Relaxed structures: F-43m ZnSe(110) on P21/c LaTaO4(100)

2 cells of ZnSe(110) on 1 of LaTaO4(100), with [001] along [010]; the film is strained by −1.5% and −2.3% in the plane and +1.4% along its normal. The learned potential PET-MAD placed the film on the substrate, for up to three pairs of terminations. DFT then relaxed up to 6 Å on each side of the interface, with the rest of the substrate held and the rest of the film rigid, and the same atoms of each slab alone.

The interface (12 La, 48 O, 20 Se, 12 Ta and 20 Zn atoms), relaxed in r2SCAN+rVV10:
112
Lattice="5.5612 0 0 0 7.7989 0 0 0 56" pbc="T T F"
O 0.044 1.826 7.538
O 2.738 5.723 7.538
O 2.841 1.549 7.854
O 5.502 5.449 7.854
La 4.105 3.585 8.15
La 4.237 7.484 8.158
Ta 1.314 1.712 8.965
Ta 1.468 5.61 8.966
O 1.811 3.674 9.059
O 0.972 7.573 9.056
O 5.115 2.254 9.987
O 3.227 6.155 9.988
O 2.341 1.475 10.698
O 0.441 5.376 10.699
O 4.637 0.027 11.588
Ta 4.073 1.917 11.607
O 3.706 3.927 11.59
Ta 4.27 5.817 11.608
La 1.271 0.104 12.917
O 5.506 2.197 12.868
La 1.509 4.004 12.917
O 2.836 6.096 12.868
O 2.873 1.884 13.21
O 5.469 5.783 13.21
O 0.092 0.253 14.961
O 2.689 4.153 14.961
La 4.052 2.033 15.254
O 0.056 3.839 15.303
La 4.29 5.932 15.254
O 2.725 7.739 15.303
Ta 1.301 0.177 16.566
O 1.86 2.111 16.571
Ta 1.479 4.077 16.566
O 0.921 6.011 16.571
O 5.09 0.714 17.416
O 3.252 4.613 17.416
O 0.471 3.814 18.222
O 2.31 7.713 18.222
Ta 4.082 0.451 19.072
O 3.702 2.416 19.066
Ta 4.26 4.35 19.072
O 4.64 6.316 19.066
O 5.506 0.688 20.335
O 2.836 4.587 20.335
La 1.509 2.494 20.384
La 1.271 6.394 20.384
O 2.873 0.375 20.676
O 5.469 4.274 20.676
O 2.689 2.643 22.427
O 0.092 6.543 22.427
La 4.052 0.524 22.72
La 4.29 4.423 22.72
O 0.056 2.33 22.769
O 2.725 6.23 22.769
O 1.874 0.59 24.024
Ta 1.471 2.557 24.04
Ta 1.299 6.475 24.025
O 0.914 4.505 24.084
O 5.051 6.978 24.85
O 3.16 3.089 25.005
O 0.357 2.166 25.567
O 2.31 6.248 25.703
O 4.569 4.79 26.538
O 3.702 0.896 26.606
Ta 4.305 2.828 26.623
Ta 4.123 6.752 26.559
O 0.153 6.941 27.544
La 1.345 4.875 27.624
La 1.547 0.97 27.783
O 0.155 2.838 27.917
O 2.989 3.011 28.081
O 2.968 6.641 28.24
Zn 3.888 2.949 30.035
Zn 3.758 6.754 30.092
Se 5.135 0.912 30.183
Se 5.237 4.899 30.185
Se 2.375 2.895 32.025
Se 2.351 6.804 32.096
Zn 0.912 0.957 32.183
Zn 0.949 4.841 32.221
Zn 3.681 2.892 34.1
Zn 3.709 6.803 34.122
Se 5.129 0.957 34.181
Se 5.119 4.838 34.182
Zn 0.942 0.947 36.169
Se 2.368 2.897 36.169
Zn 0.942 4.847 36.169
Se 2.368 6.796 36.169
Se 5.149 0.947 38.192
Zn 3.723 2.897 38.192
Se 5.149 4.847 38.192
Zn 3.723 6.797 38.192
Zn 0.942 0.947 40.215
Se 2.368 2.897 40.215
Zn 0.942 4.847 40.215
Se 2.368 6.796 40.215
Se 5.149 0.947 42.238
Zn 3.723 2.897 42.238
Se 5.149 4.847 42.238
Zn 3.723 6.797 42.238
Zn 0.956 0.953 44.229
Zn 0.956 4.852 44.229
Se 2.388 2.902 44.28
Se 2.388 6.802 44.28
Se 5.141 0.956 46.243
Se 5.141 4.855 46.243
Zn 3.701 2.906 46.371
Zn 3.701 6.805 46.371
Zn 1.353 0.956 47.823
Zn 1.353 4.855 47.823
Se 2.502 2.905 48.48
Se 2.502 6.805 48.48

The strained slab of F-43m ZnSe(110) alone (20 Se and 20 Zn atoms), relaxed in r2SCAN+rVV10:
40
Lattice="5.5612 0 0 0 7.7989 0 0 0 32" pbc="T T F"
Se 5.292 0.951 6.722
Se 5.291 4.851 6.723
Zn 4.142 2.901 7.38
Zn 4.142 6.801 7.38
Zn 0.928 0.951 8.832
Zn 0.928 4.851 8.832
Se 2.368 2.9 8.96
Se 2.368 6.8 8.96
Se 5.175 0.948 10.924
Se 5.176 4.846 10.924
Zn 3.743 2.897 10.974
Zn 3.744 6.797 10.974
Zn 0.948 0.942 12.966
Se 2.373 2.892 12.966
Zn 0.948 4.842 12.966
Se 2.373 6.792 12.966
Se 5.154 0.942 14.989
Zn 3.728 2.892 14.989
Se 5.154 4.842 14.989
Zn 3.728 6.792 14.989
Zn 0.948 0.942 17.012
Se 2.373 2.892 17.012
Zn 0.948 4.842 17.012
Se 2.373 6.792 17.012
Se 5.154 0.942 19.035
Zn 3.728 2.892 19.035
Se 5.154 4.842 19.035
Zn 3.728 6.792 19.035
Zn 0.961 0.948 21.027
Zn 0.961 4.847 21.027
Se 2.393 2.897 21.078
Se 2.393 6.797 21.078
Se 5.146 0.951 23.041
Se 5.146 4.85 23.041
Zn 3.706 2.901 23.169
Zn 3.706 6.8 23.169
Zn 1.358 0.951 24.621
Zn 1.358 4.85 24.621
Se 2.508 2.9 25.278
Se 2.508 6.8 25.278
